Relaxed surfaces of NaBiTe2 (R-3m)

Miller indices refer to the conventional cell with roughly a = 4.5 Å, c = 22.3 Å. A slab's termination, or an adsorbate's site, needn't be the most stable one. Unless it was free, the lattice is the bulk crystal's, which may come from another functional.

A (10-14) slab (5 Bi, 5 Na and 10 Te atoms), relaxed in r2SCAN+rVV10:
20
Lattice="4.4555 0 0 0 9.1015 0 0 0 27.6327" pbc="T T F"
Te 0 4.916 7.396
Te 0 0.254 7.508
Na 2.228 2.573 7.478
Bi 2.228 7.009 7.647
Bi 0 0.305 10.538
Na 0 4.777 10.565
Te 2.228 7.116 10.574
Te 2.228 2.453 10.685
Te 0 0.144 13.797
Bi 2.228 2.37 13.816
Te 0 4.596 13.836
Na 2.228 6.92 13.816
Te 2.228 2.286 16.947
Bi 0 4.434 17.094
Te 2.228 6.724 17.059
Na 0 9.064 17.068
Bi 2.228 6.832 19.986
Te 0 4.485 20.125
Na 2.228 2.166 20.155
Te 0 8.925 20.237

A (10-17) slab (12 Bi, 12 Na and 24 Te atoms), relaxed in r2SCAN+rVV10:
48
Lattice="8.911 0 0 -2.2277 11.723 0 0 0 29.6471" pbc="T T F"
Na 6.686 11.401 7.63
Te 0.043 9.47 8.076
Te 4.416 9.468 8.069
Bi 6.688 7.431 8.814
Bi 2.225 7.187 8.896
Te -0.003 5.18 9.166
Te 4.461 5.196 9.184
Na 2.246 3.135 9.944
Na 6.668 3.128 10.007
Te 0.003 0.834 10.48
Te 4.453 0.8 10.486
Bi 4.441 10.403 10.949
Bi 0.015 10.401 10.966
Te 6.684 8.217 11.631
Te 2.227 8.219 11.655
Na -0.021 5.892 12.281
Na 4.476 5.897 12.293
Te 2.224 3.694 13.065
Te 6.686 3.681 13.073
Bi 4.469 1.514 13.543
Bi -0.016 1.533 13.643
Te 0.003 11.099 14.15
Te 4.452 11.095 14.147
Na 2.215 8.885 14.838
Na 6.696 8.896 14.809
Te -0.003 6.682 15.497
Te 4.459 6.685 15.5
Bi 2.244 4.524 16.004
Bi 6.67 4.544 16.104
Te 0.003 2.363 16.582
Te 4.453 2.376 16.574
Na 2.249 0.165 17.366
Na 6.663 0.16 17.354
Te 2.227 9.563 18.016
Te 6.684 9.562 17.992
Bi -0.015 7.379 18.681
Bi 4.47 7.377 18.698
Te 2.224 5.223 19.167
Te 6.685 5.258 19.161
Na 4.471 2.93 19.641
Na -0.019 2.923 19.703
Te 2.231 0.877 20.481
Te 6.677 0.862 20.463
Bi 2.223 10.35 20.833
Bi 6.686 10.593 20.751
Te -0.043 8.31 21.571
Te 4.495 8.313 21.578
Na 2.225 6.38 22.017

A (0001) slab (4 Bi, 4 Na and 8 Te atoms), relaxed in r2SCAN+rVV10:
16
Lattice="4.4555 0 0 0 7.7171 0 0 0 29.8358" pbc="T T F"
Na 0 7.716 7.943
Te 0 2.648 9.307
Te 2.228 6.356 9.366
Bi 2.228 1.31 11.014
Bi 0 5.15 11.296
Te 0 0.019 12.943
Te 2.228 3.831 13.006
Na 2.228 6.492 14.858
Na 0 2.511 14.978
Te 0 5.173 16.829
Te 2.228 1.267 16.893
Bi 2.228 3.854 18.54
Bi 0 7.693 18.822
Te 0 2.647 20.47
Te 2.228 6.355 20.529
Na 2.228 1.287 21.893

A (10-11) slab (8 Bi, 8 Na and 16 Te atoms), relaxed in r2SCAN+rVV10:
32
Lattice="7.9364 0 0 2.5013 8.5527 0 0 0 30.0326" pbc="T T F"
Na 2.713 8.517 7.78
Te 2.767 1.525 8.245
Te 3.941 5.801 8.325
Bi 6.195 7.463 9.372
Bi 5.07 3.173 9.504
Te 6.514 0.459 10.295
Te 7.76 4.661 10.289
Na 1.265 1.977 11.036
Na 2.459 6.226 11.102
Te 5.212 7.772 12.137
Te 3.94 3.48 12.188
Bi 6.622 5.049 13.022
Bi 5.311 0.744 13.121
Te 7.807 2.367 14.127
Te 9.069 6.625 14.072
Na 3.753 8.174 14.976
Na 2.501 3.924 15.057
Te 3.881 1.178 15.906
Te 5.121 5.472 15.961
Bi 6.377 2.801 16.911
Bi 7.567 7.048 17.011
Te 7.748 0.065 17.845
Te 8.978 4.325 17.895
Na 3.795 5.872 18.931
Na 2.487 1.568 18.996
Te 5.175 3.086 19.738
Te 6.43 7.437 19.743
Bi 6.618 0.372 20.528
Bi 7.994 4.634 20.66
Te 2.313 6.297 21.707
Te 0.985 2.02 21.788
Na 3.54 3.581 22.253
